Relaxed structures: FrTl2NbS4

A uniaxial stress strained FrTl2NbS4 along [110]. Positive strain is tensile. Indices refer to the conventional cell of the ordered crystal (I-42m). The atoms and the rest of the lattice relaxed, so that the only stress is the imposed one.

FrTl2NbS4 (I-42m), relaxed in PBEsol:
{"group": "I-42m", "cell": {"a": 7.637, "c": 8.46}, "sites": [["Fr", "2a", 0, 0, 0], ["Nb", "2b", 0, 0, 0.5], ["S", "8i", 0.1765, 0.1765, 0.353], ["Tl", "4c", 0, 0.5, 0]]}

FrTl2NbS4 (I-42m), -1.6% uniaxial strain along [110], relaxed in r2SCAN:
{"group": "Fmm2", "cell": {"a": 10.832, "b": 11.169, "c": 8.621}, "sites": [["Fr", "4a", 0, 0, 0.0055], ["Nb", "4a", 0, 0, 0.5056], ["S", "8c", 0, 0.1727, 0.6488], ["S", "8d", 0.1745, 0, 0.357], ["Tl", "8b", 0.25, 0.25, 0.4886]]}

FrTl2NbS4 (I-42m), -1.6% uniaxial strain along [110], relaxed in PBEsol:
{"group": "Fmm2", "cell": {"a": 10.63, "b": 10.968, "c": 8.458}, "sites": [["Fr", "4a", 0, 0, 0.0057], ["Nb", "4a", 0, 0, 0.5061], ["S", "8c", 0, 0.1761, 0.65], ["S", "8d", 0.1774, 0, 0.3558], ["Tl", "8b", 0.25, 0.25, 0.4883]]}

FrTl2NbS4 (I-42m), -0.8% uniaxial strain along [110], relaxed in r2SCAN:
{"group": "Fmm2", "cell": {"a": 10.92, "b": 11.09, "c": 8.619}, "sites": [["Fr", "4a", 0, 0, 0.0028], ["Nb", "4a", 0, 0, 0.5028], ["S", "8c", 0, 0.1731, 0.6474], ["S", "8d", 0.174, 0, 0.3555], ["Tl", "8b", 0.25, 0.25, 0.4943]]}

FrTl2NbS4 (I-42m), -0.8% uniaxial strain along [110], relaxed in PBEsol:
{"group": "Fmm2", "cell": {"a": 10.716, "b": 10.887, "c": 8.458}, "sites": [["Fr", "4a", 0, 0, 0.0029], ["Nb", "4a", 0, 0, 0.5031], ["S", "8c", 0, 0.1763, 0.6486], ["S", "8d", 0.177, 0, 0.3543], ["Tl", "8b", 0.25, 0.25, 0.4941]]}

FrTl2NbS4 (I-42m), +0.8% uniaxial strain along [110], relaxed in r2SCAN:
{"group": "Fmm2", "cell": {"a": 10.924, "b": 11.096, "c": 8.618}, "sites": [["Fr", "4a", 0, 0, 0.0028], ["Nb", "4a", 0, 0, 0.5028], ["S", "8c", 0, 0.173, 0.6474], ["S", "8d", 0.174, 0, 0.3556], ["Tl", "8b", 0.25, 0.25, 0.4942]]}

FrTl2NbS4 (I-42m), +0.8% uniaxial strain along [110], relaxed in PBEsol:
{"group": "Fmm2", "cell": {"a": 10.716, "b": 10.889, "c": 8.458}, "sites": [["Fr", "4a", 0, 0, 0.0029], ["Nb", "4a", 0, 0, 0.5031], ["S", "8c", 0, 0.1763, 0.6486], ["S", "8d", 0.177, 0, 0.3544], ["Tl", "8b", 0.25, 0.25, 0.494]]}

FrTl2NbS4 (I-42m), +1.6% uniaxial strain along [110], relaxed in r2SCAN:
{"group": "Fmm2", "cell": {"a": 10.84, "b": 11.184, "c": 8.617}, "sites": [["Fr", "4a", 0, 0, 0.0055], ["Nb", "4a", 0, 0, 0.5056], ["S", "8c", 0, 0.1725, 0.6489], ["S", "8d", 0.1745, 0, 0.3571], ["Tl", "8b", 0.25, 0.25, 0.4884]]}

FrTl2NbS4 (I-42m), +1.6% uniaxial strain along [110], relaxed in PBEsol:
{"group": "Fmm2", "cell": {"a": 10.627, "b": 10.975, "c": 8.457}, "sites": [["Fr", "4a", 0, 0, 0.0059], ["Nb", "4a", 0, 0, 0.5063], ["S", "8c", 0, 0.176, 0.65], ["S", "8d", 0.1774, 0, 0.3559], ["Tl", "8b", 0.25, 0.25, 0.488]]}

FrTl2NbS4 (I-42m), +1.6% uniaxial strain along [110], other dimensions held, relaxed in r2SCAN:
{"group": "Fmm2", "cell": {"a": 11.008, "b": 11.184, "c": 8.616}, "sites": [["Fr", "4a", 0, 0, 0.0027], ["Nb", "4a", 0, 0, 0.5028], ["S", "8c", 0, 0.1721, 0.6468], ["S", "8d", 0.1732, 0, 0.3562], ["Tl", "8b", 0.25, 0.25, 0.4942]]}

FrTl2NbS4 (I-42m), +1.6% uniaxial strain along [110], other dimensions held, relaxed in PBEsol:
{"group": "Fmm2", "cell": {"a": 10.803, "b": 10.975, "c": 8.458}, "sites": [["Fr", "4a", 0, 0, 0.0028], ["Nb", "4a", 0, 0, 0.5029], ["S", "8c", 0, 0.1754, 0.6477], ["S", "8d", 0.1763, 0, 0.3551], ["Tl", "8b", 0.25, 0.25, 0.4943]]}
